Relaxed structures: ZnO/Mg0.375Zn0.625O on Cd0.125Zn0.875O(0001)

Each layer is strained to the substrate's lattice, and an alloy is one quasirandom cell.

Bulk Mg0.375Zn0.625O, strained in its (0001) plane (6 Mg, 16 O and 10 Zn atoms), relaxed in r2SCAN+rVV10:
32
Lattice="6.548 0 0 -3.274 5.6707 0 0 0 10.1926" pbc="T T T"
O 1.637 0.95 0.641
O 4.915 0.941 0.65
O 0.005 3.769 0.702
O 3.274 3.78 0.653
Mg 0.002 1.867 1.225
Zn 3.276 1.881 1.24
Zn -1.639 4.74 1.233
Zn 1.643 4.734 1.253
O -0.003 1.895 3.195
O 3.271 1.889 3.229
O -1.64 4.732 3.223
O 1.623 4.723 3.249
Zn 1.618 0.95 3.8
Zn 4.924 0.953 3.796
Mg -0.02 3.77 3.77
Zn 3.277 3.787 3.787
O 0.001 3.78 5.739
O 1.629 0.95 5.793
O 4.917 0.94 5.789
O 3.268 3.789 5.781
Zn 3.282 1.898 6.334
Zn -1.625 4.711 6.341
Mg 1.622 4.717 6.318
Zn -0.011 1.915 6.368
O 3.281 1.892 8.321
O -1.635 4.727 8.328
O 1.649 4.724 8.29
O -0.002 1.883 8.358
Mg 1.657 0.949 8.857
Mg 4.894 0.932 8.867
Zn 0.014 3.794 8.894
Mg 3.277 3.772 8.865

A superlattice of the two layers (8 Mg, 48 O and 40 Zn atoms), relaxed in r2SCAN:
96
Lattice="6.548 0 0 -3.274 5.6707 0 0 0 30.6748" pbc="T T T"
O 1.635 0.946 0.674
O 4.913 0.946 0.674
O 0 3.782 0.651
O 3.274 3.782 0.672
Zn 0 1.898 1.248
Zn 3.274 1.891 1.243
Zn -1.633 4.724 1.246
Zn 1.633 4.724 1.245
O 0 1.891 3.234
O 3.274 1.89 3.231
O -1.637 4.725 3.233
O 1.636 4.725 3.232
Zn 1.637 0.945 3.806
Zn 4.91 0.945 3.806
Zn 0 3.781 3.808
Zn 3.273 3.78 3.806
O 1.637 0.945 5.795
O 4.91 0.945 5.795
O -0.001 3.78 5.797
O 3.273 3.78 5.795
Zn -0.001 1.89 6.371
Zn 3.273 1.89 6.372
Zn -1.638 4.726 6.372
Zn 1.636 4.726 6.372
O 0 1.89 8.363
O 3.273 1.889 8.364
O -1.637 4.726 8.363
O 1.636 4.726 8.363
Zn 1.636 0.945 8.945
Zn 4.911 0.945 8.944
Zn -0.001 3.78 8.944
Zn 3.274 3.781 8.941
O 1.635 0.945 10.936
O 4.912 0.945 10.936
O -0.001 3.779 10.935
O 3.274 3.781 10.932
Zn -0.001 1.891 11.519
Zn 3.274 1.891 11.508
Zn -1.637 4.725 11.511
Zn 1.636 4.725 11.511
O -0.001 1.891 13.514
O 3.274 1.891 13.495
O -1.637 4.723 13.5
O 1.635 4.723 13.499
Zn 1.644 0.942 14.073
Zn 4.903 0.941 14.075
Zn 0 3.786 14.084
Zn 3.273 3.779 14.076
O 1.629 0.947 16.057
O 4.915 0.944 16.061
O -0.001 3.764 16.08
O 3.271 3.778 16.062
Mg -0.002 1.875 16.618
Zn 3.272 1.879 16.632
Zn -1.636 4.731 16.628
Zn 1.633 4.729 16.639
O -0.005 1.9 18.583
O 3.269 1.887 18.62
O -1.636 4.725 18.615
O 1.621 4.72 18.634
Zn 1.616 0.946 19.191
Zn 4.922 0.951 19.189
Mg -0.015 3.772 19.169
Zn 3.276 3.785 19.184
O 0.009 3.783 21.13
O 1.63 0.945 21.179
O 4.915 0.935 21.178
O 3.266 3.787 21.174
Zn -0.009 1.913 21.75
Zn 3.28 1.894 21.733
Zn -1.624 4.708 21.737
Mg 1.627 4.718 21.719
O 0.002 1.879 23.734
O 3.277 1.89 23.715
O -1.64 4.725 23.717
O 1.652 4.73 23.68
Mg 1.654 0.944 24.248
Mg 4.899 0.939 24.253
Zn 0.014 3.79 24.277
Mg 3.274 3.772 24.255
O 1.628 0.953 26.217
O 4.923 0.952 26.219
O 3.275 3.781 26.222
O 0.003 3.77 26.269
Mg 0.002 1.879 26.81
Zn 3.276 1.881 26.807
Zn -1.639 4.739 26.808
Zn 1.643 4.739 26.812
O 0.001 1.909 28.773
O 3.275 1.89 28.793
O -1.628 4.725 28.796
O 1.63 4.725 28.798
Zn 1.624 0.948 29.361
Zn 4.925 0.948 29.361
Mg 0.001 3.784 29.358
Zn 3.275 3.789 29.355

A superlattice of the two layers (8 Mg, 48 O and 40 Zn atoms), relaxed in r2SCAN:
96
Lattice="6.548 0 0 -3.274 5.6707 0 0 0 30.6748" pbc="T T T"
O -0.001 1.894 0.674
O 3.275 1.892 0.674
O -1.635 4.725 0.674
O 1.637 4.727 0.652
Zn 1.638 0.946 1.243
Zn 4.911 0.941 1.247
Zn 3.27 3.784 1.246
Zn 0.006 3.786 1.251
O 1.637 0.945 3.233
O 4.911 0.944 3.235
O 0.001 3.781 3.237
O 3.273 3.781 3.235
Zn 0 1.89 3.81
Zn 3.274 1.89 3.809
Zn -1.638 4.726 3.81
Zn 1.638 4.726 3.812
O 0 1.89 5.801
O 3.274 1.89 5.801
O -1.637 4.725 5.801
O 1.637 4.725 5.803
Zn 1.637 0.945 6.381
Zn 4.911 0.945 6.381
Zn 0 3.78 6.38
Zn 3.274 3.78 6.381
O 1.636 0.944 8.374
O 4.911 0.944 8.373
O -0.001 3.78 8.373
O 3.274 3.78 8.373
Zn -0.001 1.89 8.953
Zn 3.274 1.89 8.951
Zn -1.637 4.725 8.953
Zn 1.636 4.725 8.953
O -0.001 1.891 10.944
O 3.274 1.89 10.94
O -1.637 4.724 10.944
O 1.635 4.724 10.943
Zn 1.637 0.945 11.514
Zn 4.91 0.944 11.517
Zn 0 3.78 11.525
Zn 3.273 3.78 11.517
O 1.638 0.946 13.499
O 4.909 0.943 13.505
O 0 3.781 13.519
O 3.272 3.779 13.506
Zn 0 1.881 14.079
Zn 3.273 1.889 14.081
Zn -1.644 4.731 14.078
Zn 1.642 4.729 14.086
O -0.002 1.894 16.062
O 3.271 1.888 16.068
O -1.634 4.722 16.062
O 1.623 4.717 16.079
Zn 1.627 0.94 16.64
Zn 4.916 0.944 16.637
Mg -0.013 3.773 16.615
Zn 3.276 3.785 16.634
O 1.632 0.943 18.63
O 4.913 0.932 18.628
O 0.009 3.783 18.577
O 3.265 3.787 18.625
Zn -0.01 1.911 19.196
Zn 3.281 1.894 19.184
Zn -1.624 4.706 19.188
Mg 1.626 4.716 19.17
O 1.649 4.728 21.131
O -0.001 1.878 21.183
O 3.276 1.89 21.166
O -1.642 4.723 21.169
Mg 1.651 0.943 21.695
Mg 4.897 0.937 21.704
Zn 0.012 3.789 21.731
Mg 3.27 3.772 21.707
O 4.92 0.947 23.67
O 1.625 0.954 23.662
O 0.002 3.77 23.724
O 3.269 3.782 23.675
Mg -0.001 1.878 24.256
Zn 3.272 1.88 24.253
Zn -1.642 4.741 24.254
Zn 1.64 4.738 24.278
O -0.003 1.908 26.217
O 3.271 1.89 26.237
O -1.634 4.727 26.24
O 1.623 4.724 26.266
Zn 1.62 0.949 26.808
Zn 4.923 0.956 26.81
Mg -0.013 3.779 26.805
Zn 3.277 3.786 26.806
O 1.635 0.949 28.794
O 4.914 0.941 28.797
O 0.015 3.794 28.77
O 3.267 3.789 28.796
Zn -0.006 1.909 29.361
Zn 3.28 1.897 29.356
Zn -1.63 4.718 29.359
Mg 1.638 4.73 29.359
